Relaxed structures: P42/mnm TaO2(100) on P63mc GaN(11-20)

2 cells of TaO2(100) on 1 of GaN(11-20), with [010] along [0001]; the film is strained by +4.7% and −3.4% in the plane and −1.7% along its normal. The learned potential PET-MAD placed the film on the substrate, for up to three pairs of terminations. DFT then relaxed up to 6 Å on each side of the interface, with the rest of the substrate held and the rest of the film rigid, and the same atoms of each slab alone.

The strained slab of P42/mnm TaO2(100) alone (20 O and 10 Ta atoms), relaxed in r2SCAN+rVV10:
30
Lattice="5.1828 0 0 0 5.512 0 0 0 25.6" pbc="T T F"
O 1.022 0.352 6.642
O 0.373 3.124 6.928
Ta 0.999 1.684 8.017
Ta 0.941 4.571 8.062
O 2.172 3.143 8.838
O 2.239 0.344 8.945
O 4.673 1.739 9.214
O 4.631 4.529 9.257
Ta 3.592 0.431 10.435
Ta 3.589 3.087 10.396
O 2.452 4.505 11.434
O 2.412 1.777 11.453
O 5.071 0.364 11.71
O 5.023 3.15 11.717
Ta 0.987 1.757 12.824
Ta 0.987 4.513 12.824
O 2.069 0.379 13.957
O 2.069 3.135 13.957
O 4.711 1.751 14.225
O 4.711 4.507 14.225
Ta 3.557 0.374 15.238
Ta 3.557 3.131 15.238
O 2.483 1.752 16.413
O 2.483 4.508 16.413
O 4.917 0.382 16.78
O 4.917 3.138 16.78
Ta 0.99 1.761 17.595
Ta 0.99 4.517 17.595
O 1.262 0.382 18.933
O 1.262 3.138 18.933
